Relaxed structures: Fm-3m KCl(100) on Cmcm BaZnOS(010)

6 cells of KCl(100) on 5 of BaZnOS(010), with [01-3] along [201]; the film is strained by +2.9% and −0.4% in the plane and −0.1% along its normal. The learned potential PET-MAD placed the film on the substrate, for up to three pairs of terminations. DFT then relaxed up to 6 Å on each side of the interface, with the rest of the substrate held and the rest of the film rigid, and the same atoms of each slab alone.

The interface (30 Ba, 36 Cl, 36 K, 30 O, 30 S and 30 Zn atoms), relaxed in r2SCAN+rVV10:
192
Lattice="-7.8639 6.0943 0 -3.932 -12.1887 0 0 0 50.4" pbc="T T F"
S -9.831 -4.57 7.045
S -5.899 -4.57 7.045
S -1.967 -4.57 7.045
S -5.899 1.525 7.045
S -1.967 1.525 7.045
Zn -3.934 -10.667 8.213
Ba -5.896 -7.621 8.213
Zn -7.866 -4.573 8.213
Zn -3.934 -4.573 8.213
Ba -9.829 -1.527 8.213
Ba -5.896 -1.527 8.213
Ba -1.965 -1.527 8.213
Zn -7.866 1.521 8.213
Zn -3.934 1.521 8.213
Ba -5.896 4.568 8.213
O -7.868 -9.116 9.507
O -3.936 -9.116 9.507
O -7.867 -6.131 9.496
O -3.935 -6.131 9.496
O -7.868 -3.021 9.507
O -3.936 -3.021 9.507
O -7.867 -0.036 9.496
O -3.935 -0.036 9.496
O -7.868 3.073 9.507
O -7.867 6.058 9.496
Zn -7.864 -7.619 10.795
Zn -3.932 -7.619 10.795
Zn -7.864 -1.524 10.795
Zn -3.932 -1.524 10.795
Zn -7.864 4.57 10.795
Ba -5.894 -10.663 10.851
Ba -9.826 -4.569 10.851
Ba -5.894 -4.569 10.851
Ba -1.962 -4.569 10.851
Ba -5.894 1.526 10.851
S -5.898 -7.618 11.99
S -9.83 -1.524 11.99
S -5.898 -1.524 11.99
S -1.966 -1.524 11.99
S -5.898 4.571 11.99
S -3.932 -10.665 13.443
S -7.864 -4.571 13.443
S -3.932 -4.571 13.443
S -7.864 1.524 13.443
S -3.932 1.524 13.443
Ba -7.864 -7.618 14.554
Ba -3.932 -7.618 14.554
Ba -7.864 -1.524 14.554
Ba -3.932 -1.524 14.554
Ba -7.864 4.571 14.554
Zn -9.83 -4.571 14.662
Zn -5.898 -4.571 14.662
Zn -1.966 -4.571 14.662
Zn -5.898 1.524 14.662
Zn -1.966 1.524 14.662
O -5.898 -9.142 15.926
O -9.83 -6.094 15.926
O -5.898 -6.094 15.926
O -1.966 -6.094 15.926
O -9.83 -3.047 15.926
O -5.898 -3.047 15.926
O -1.966 -3.047 15.926
O -5.898 0 15.926
O -1.966 0 15.926
O -5.898 3.047 15.926
Zn -5.898 -7.618 17.19
Zn -9.83 -1.524 17.19
Zn -5.898 -1.524 17.19
Zn -1.966 -1.524 17.19
Zn -5.898 4.571 17.19
Ba -3.932 -10.665 17.297
Ba -7.864 -4.571 17.297
Ba -3.932 -4.571 17.297
Ba -7.864 1.524 17.297
Ba -3.932 1.524 17.297
S -7.864 -7.618 18.409
S -3.932 -7.618 18.409
S -7.864 -1.524 18.409
S -3.932 -1.524 18.409
S -7.864 4.571 18.409
S -9.853 -4.571 19.845
S -5.912 -4.572 19.847
S -5.871 1.522 19.846
S -1.964 1.517 19.831
S -1.948 -4.566 19.857
Ba -9.825 -7.62 20.973
Ba -5.897 -7.639 20.981
Zn -7.895 -4.571 21.04
Zn -3.934 -4.574 21.019
Ba -9.827 -1.528 20.966
Ba -5.898 -1.523 20.967
Ba -1.959 -1.508 20.993
Zn -7.826 1.52 21.046
Zn -3.962 -10.666 21.066
Zn -3.898 1.514 21.067
O -7.865 -6.073 22.316
O -3.933 -6.066 22.316
O -7.899 -3.08 22.34
O -3.938 -3.09 22.325
O -7.831 0.022 22.336
O -7.839 3.013 22.334
O -3.935 -12.16 22.352
O -3.928 -9.166 22.351
O -3.943 0.012 22.35
O -3.908 3.004 22.355
Zn -7.868 -7.614 23.59
Zn -3.913 -7.612 23.597
Ba -5.917 -4.592 23.586
Ba -1.953 -4.555 23.58
Zn -7.867 -1.527 23.603
Zn -3.95 -1.542 23.603
Zn -7.829 4.563 23.603
Ba -9.906 -4.557 23.655
Ba -5.817 1.504 23.661
Ba -1.967 1.523 23.824
S -1.96 -1.59 24.732
S -9.805 -7.62 24.789
S -5.887 -7.556 24.755
S -5.911 -1.605 24.782
S -9.822 -1.447 24.784
Cl -3.864 -10.382 26.351
Cl -4.084 1.188 26.451
K -7.252 -8.217 27.428
K -1.088 -0.774 27.541
K -3.118 -6.722 27.56
K -5.032 -2.412 27.633
Cl -6.037 -5.314 27.726
Cl -2.137 -3.799 27.732
K -9.004 -4.539 27.811
K -6.996 1.552 27.795
Cl -7.985 -1.492 28.039
Cl -6.131 4.595 28.214
Cl -6.981 -8.619 30.789
Cl -3.156 -6.671 30.85
K -6.04 -5.5 30.804
K -2.109 -3.603 30.806
Cl -1.196 -0.458 30.827
K -4.096 -9.663 30.93
Cl -9.031 -4.531 30.934
Cl -4.995 -2.429 30.868
K -4.072 0.582 30.926
Cl -6.991 1.532 30.934
K -8.009 -1.498 30.959
K -6.049 4.597 31.049
Cl -4.079 -9.623 34.012
K -7.028 -8.607 34.012
K -3.096 -6.575 34.012
Cl -6.045 -5.56 34.012
K -8.994 -4.544 34.012
Cl -2.113 -3.528 34.012
K -5.062 -2.512 34.012
Cl -8.011 -1.497 34.012
K -1.13 -0.481 34.012
Cl -4.079 0.535 34.012
K -7.028 1.55 34.012
Cl -6.045 4.598 34.012
K -4.079 -9.623 37.131
Cl -7.028 -8.607 37.131
Cl -3.096 -6.575 37.131
K -6.045 -5.56 37.131
Cl -8.994 -4.544 37.131
K -2.113 -3.528 37.131
Cl -5.062 -2.512 37.131
K -8.011 -1.497 37.131
Cl -1.13 -0.481 37.131
K -4.079 0.535 37.131
Cl -7.028 1.55 37.131
K -6.045 4.598 37.131
Cl -4.083 -9.627 40.251
K -7.016 -8.599 40.252
K -3.084 -6.568 40.252
Cl -6.049 -5.564 40.251
K -8.982 -4.537 40.252
Cl -2.117 -3.532 40.251
K -5.05 -2.505 40.252
Cl -8.015 -1.501 40.251
K -1.118 -0.474 40.252
Cl -4.083 0.531 40.251
K -7.016 1.558 40.252
Cl -6.049 4.593 40.251
K -4.077 -9.624 43.347
K -6.043 -5.561 43.347
K -2.112 -3.53 43.347
K -8.009 -1.499 43.347
K -4.077 0.533 43.347
K -6.043 4.596 43.347
Cl -7.028 -8.612 43.367
Cl -3.096 -6.58 43.367
Cl -8.994 -4.549 43.367
Cl -5.062 -2.517 43.367
Cl -1.13 -0.486 43.367
Cl -7.028 1.546 43.367

The strained slab of Fm-3m KCl(100) alone (36 Cl and 36 K atoms), relaxed in r2SCAN+rVV10:
72
Lattice="-7.8639 6.0943 0 -3.932 -12.1887 0 0 0 28.8" pbc="T T F"
Cl -4.072 -9.628 6.611
K -7.015 -8.601 6.639
K -3.092 -6.582 6.643
Cl -6.037 -5.558 6.614
K -8.984 -4.54 6.645
Cl -2.109 -3.535 6.615
K -5.049 -2.508 6.642
Cl -8.004 -1.497 6.617
K -1.12 -0.492 6.642
Cl -4.071 0.534 6.608
K -7.019 1.548 6.642
Cl -6.037 4.597 6.615
K -4.07 -9.624 9.711
Cl -7.021 -8.611 9.722
Cl -3.09 -6.578 9.723
K -6.037 -5.56 9.72
Cl -8.989 -4.545 9.722
K -2.106 -3.529 9.721
Cl -5.058 -2.514 9.722
K -8.003 -1.497 9.722
Cl -1.124 -0.483 9.723
K -4.07 0.534 9.71
Cl -7.021 1.548 9.721
K -6.036 4.596 9.72
Cl -4.075 -9.621 12.838
K -7.024 -8.605 12.838
K -3.092 -6.574 12.838
Cl -6.041 -5.558 12.838
K -8.99 -4.543 12.838
Cl -2.109 -3.527 12.838
K -5.058 -2.511 12.838
Cl -8.007 -1.495 12.838
K -1.126 -0.48 12.838
Cl -4.075 0.536 12.838
K -7.024 1.552 12.838
Cl -6.041 4.599 12.838
K -4.075 -9.621 15.956
Cl -7.024 -8.605 15.956
Cl -3.092 -6.574 15.956
K -6.041 -5.558 15.956
Cl -8.99 -4.543 15.956
K -2.109 -3.527 15.956
Cl -5.058 -2.511 15.956
K -8.007 -1.495 15.956
Cl -1.126 -0.48 15.956
K -4.075 0.536 15.956
Cl -7.024 1.552 15.956
K -6.041 4.599 15.956
Cl -4.079 -9.625 19.076
K -7.012 -8.598 19.078
K -3.08 -6.567 19.078
Cl -6.045 -5.562 19.076
K -8.978 -4.535 19.078
Cl -2.113 -3.531 19.076
K -5.046 -2.504 19.078
Cl -8.011 -1.499 19.076
K -1.114 -0.472 19.078
Cl -4.079 0.532 19.076
K -7.012 1.559 19.078
Cl -6.045 4.595 19.076
K -4.073 -9.623 22.172
Cl -7.024 -8.61 22.192
Cl -3.092 -6.579 22.192
K -6.039 -5.56 22.172
Cl -8.99 -4.547 22.192
K -2.107 -3.529 22.172
Cl -5.058 -2.516 22.192
K -8.005 -1.497 22.172
Cl -1.126 -0.484 22.192
K -4.073 0.534 22.172
Cl -7.024 1.547 22.192
K -6.039 4.597 22.172
